Relaxed structures from a DFT study of one Ru atom on free-standing pristine monolayer 1H-MoSe2

They can include metastable forms and reference structures, such as a clean host or a free molecule. Learned potentials proposed many of the starting structures, and made any amorphous part.

A slab (Mo27RuSe54, net moment 4 μB), relaxed in r2SCAN+rVV10:
82
Lattice="14.8664 8.5831 0 -14.8664 8.5831 0 0 0 17" pbc="T T F"
Se 11.361 6.561 6.514
Se -6.61 3.823 6.728
Se 4.947 6.638 6.748
Se -4.963 6.71 6.719
Se -1.644 6.686 6.746
Se 8.222 6.671 6.736
Se 0.004 9.533 6.728
Se 3.327 9.517 6.719
Se 6.614 9.525 6.723
Se -6.647 9.552 6.748
Se -3.312 9.552 6.723
Se -4.98 12.372 6.735
Se 4.966 12.403 6.746
Se 0.01 3.807 6.845
Se 3.274 3.759 6.839
Se 6.575 3.798 6.77
Se -3.294 3.855 6.781
Se -11.567 6.692 6.845
Se -8.273 6.694 6.764
Se 1.659 6.658 6.764
Se -9.976 9.543 6.839
Se 9.934 9.575 6.755
Se -1.609 12.402 6.755
Se 1.69 12.39 6.781
Se -1.641 1.051 6.875
Se 0.088 15.224 6.875
Se 1.557 0.901 7.048
Mo 12.997 7.506 8.157
Mo -8.244 4.766 8.402
Mo -4.98 4.821 8.386
Mo 4.947 4.761 8.445
Mo 8.247 4.764 8.397
Mo -6.602 7.649 8.398
Mo 0.003 7.647 8.402
Mo 3.321 7.628 8.398
Mo 6.593 7.625 8.395
Mo 9.903 7.63 8.366
Mo -3.307 7.656 8.385
Mo 1.683 10.446 8.386
Mo -8.271 10.491 8.445
Mo -4.969 10.483 8.395
Mo -1.657 10.487 8.388
Mo 4.974 10.478 8.385
Mo 8.252 10.492 8.388
Mo -3.309 13.347 8.366
Mo -3.349 1.998 8.482
Mo -1.641 4.832 8.454
Mo 1.658 4.802 8.475
Mo -9.881 7.621 8.476
Mo 0.054 13.271 8.482
Mo 3.362 13.332 8.454
Mo 3.29 1.902 8.554
Mo -0.066 2.091 8.684
Mo 1.776 16.067 8.684
Ru 14.137 8.165 9.853
Se 8.258 6.682 10.038
Se 11.565 6.68 10.029
Se -3.309 9.548 10.05
Se 6.612 9.53 10.05
Se -4.953 12.397 10.038
Se -6.602 3.815 10.05
Se 6.619 3.824 10.088
Se -3.375 3.964 10.085
Se -8.195 6.66 10.081
Se -4.957 6.717 10.051
Se 1.668 6.743 10.081
Se 4.962 6.686 10.073
Se -1.664 6.755 10.074
Se -6.598 9.541 10.073
Se 0.001 9.545 10.05
Se 3.337 9.519 10.051
Se 9.872 9.528 10.057
Se 1.743 12.265 10.085
Se -1.68 12.372 10.057
Se 5.015 12.351 10.074
Se 3.315 3.851 10.15
Se 0.019 4.038 10.218
Se -11.362 6.584 10.218
Se -9.876 9.532 10.15
Se 1.645 0.952 10.271
Se -1.8 1.567 10.486
Se 0.454 14.828 10.486

A slab (Mo27RuSe54, net moment 4 μB), relaxed in r2SCAN+rVV10:
82
Lattice="14.8664 8.5831 0 -14.8664 8.5831 0 0 0 17" pbc="T T F"
Se -1.802 1.564 6.514
Se 0.452 14.827 6.513
Se 1.643 0.949 6.728
Se 3.313 3.849 6.848
Se 0.017 4.036 6.781
Se -11.364 6.582 6.78
Se -9.877 9.53 6.848
Se -6.604 3.813 6.948
Se 6.618 3.823 6.91
Se -3.377 3.962 6.914
Se -8.197 6.658 6.917
Se -4.958 6.715 6.948
Se 1.666 6.741 6.917
Se 4.96 6.684 6.925
Se -1.666 6.752 6.925
Se -6.599 9.539 6.925
Se -3.311 9.547 6.949
Se -0.001 9.543 6.948
Se 3.335 9.517 6.947
Se 6.611 9.528 6.949
Se 9.871 9.527 6.943
Se 1.742 12.264 6.914
Se 5.013 12.35 6.924
Se -1.682 12.371 6.942
Se 8.256 6.68 6.961
Se 11.564 6.679 6.971
Se -4.955 12.396 6.961
Ru 14.133 8.161 7.148
Mo -0.068 2.089 8.315
Mo 1.774 16.065 8.314
Mo 3.289 1.9 8.444
Mo -3.351 1.997 8.518
Mo -1.643 4.83 8.545
Mo 1.656 4.8 8.523
Mo -9.883 7.62 8.523
Mo 0.052 13.269 8.517
Mo 3.361 13.331 8.544
Mo -8.246 4.764 8.596
Mo -4.982 4.819 8.612
Mo 4.946 4.76 8.553
Mo 8.245 4.762 8.602
Mo -6.604 7.647 8.6
Mo 0.001 7.646 8.596
Mo 3.319 7.626 8.6
Mo 6.591 7.624 8.604
Mo 9.9 7.629 8.634
Mo -3.309 7.654 8.613
Mo 1.681 10.445 8.612
Mo -8.273 10.489 8.553
Mo -4.97 10.482 8.604
Mo -1.658 10.486 8.61
Mo 4.972 10.476 8.613
Mo 8.25 10.49 8.611
Mo -3.311 13.346 8.634
Mo 12.993 7.505 8.845
Se 1.556 0.899 9.951
Se -1.643 1.05 10.126
Se 0.086 15.222 10.124
Se 0.008 3.806 10.154
Se 3.273 3.757 10.16
Se 6.573 3.796 10.228
Se -3.296 3.854 10.218
Se -11.568 6.69 10.153
Se -8.275 6.693 10.234
Se 1.657 6.657 10.234
Se -9.977 9.541 10.16
Se 9.931 9.574 10.244
Se -1.611 12.4 10.244
Se 1.688 12.389 10.217
Se -6.612 3.822 10.271
Se 4.945 6.636 10.25
Se -4.965 6.708 10.28
Se -1.646 6.684 10.252
Se 8.22 6.669 10.264
Se 0.002 9.532 10.271
Se 3.325 9.515 10.28
Se 6.612 9.524 10.276
Se -6.648 9.551 10.25
Se -3.314 9.55 10.276
Se -4.982 12.37 10.263
Se 4.964 12.402 10.252
Se 11.357 6.559 10.487

A slab (Mo27RuSe54, net moment 2 μB), relaxed in r2SCAN+rVV10:
82
Lattice="14.8664 8.5831 0 -14.8664 8.5831 0 0 0 17" pbc="T T F"
Se -2.15 1.243 6.097
Se -3.258 3.836 7.426
Se -13.181 9.546 7.386
Se 9.907 9.477 7.43
Se 8.274 12.381 7.445
Se 0.009 15.226 7.383
Se 3.34 15.235 7.427
Se 3.307 3.845 7.495
Se 0.048 3.877 7.465
Se 8.25 6.642 7.476
Se -8.245 6.665 7.453
Se -4.939 6.667 7.455
Se -1.631 6.687 7.475
Se 1.67 6.695 7.49
Se 4.959 6.67 7.482
Se -9.905 9.546 7.468
Se -6.604 9.517 7.474
Se -3.301 9.525 7.482
Se 0.002 9.534 7.483
Se 3.315 9.535 7.474
Se 6.615 9.518 7.456
Se -8.261 12.387 7.484
Se -4.971 12.36 7.491
Se -1.683 12.372 7.494
Se 1.638 12.383 7.467
Se 4.964 12.383 7.453
Se -3.351 15.172 7.461
Ru 14.033 9.046 7.744
Mo 11.671 10.421 8.99
Mo 3.306 1.918 9.131
Mo -4.929 4.747 9.097
Mo -1.615 4.763 9.116
Mo 4.965 4.768 9.148
Mo -13.189 7.616 9.053
Mo -9.906 7.619 9.106
Mo -6.6 7.603 9.121
Mo -3.299 7.616 9.128
Mo 0.014 7.638 9.146
Mo 3.321 7.643 9.144
Mo 6.611 7.623 9.129
Mo 9.924 7.588 9.118
Mo -8.253 10.475 9.134
Mo -4.963 10.457 9.145
Mo -1.652 10.474 9.147
Mo 1.661 10.486 9.133
Mo 4.974 10.488 9.121
Mo 8.282 10.467 9.099
Mo -6.615 13.325 9.147
Mo -0.017 13.341 9.13
Mo 3.307 13.346 9.105
Mo 6.619 13.338 9.106
Mo 0.138 2.085 9.193
Mo 1.666 4.811 9.17
Mo -3.342 13.307 9.171
Mo -1.761 15.994 9.188
Se -3.269 3.716 10.699
Se 10.007 9.545 10.699
Se 13.27 9.496 10.695
Se 3.296 15.258 10.75
Se 3.316 3.813 10.806
Se -4.944 6.633 10.775
Se -8.259 6.655 10.77
Se -1.653 6.665 10.784
Se 1.673 6.717 10.817
Se 4.971 6.681 10.802
Se 8.258 6.672 10.785
Se -13.171 9.511 10.791
Se -9.909 9.524 10.778
Se -6.614 9.496 10.794
Se -3.304 9.508 10.801
Se 0.012 9.539 10.803
Se 6.64 9.539 10.777
Se 3.327 9.554 10.793
Se -4.987 12.347 10.817
Se -8.26 12.376 10.805
Se -1.65 12.38 10.805
Se 1.654 12.397 10.776
Se 4.965 12.4 10.769
Se 8.287 12.375 10.755
Se 0.034 15.235 10.784
Se 0.005 3.911 10.899
Se -3.397 15.194 10.903
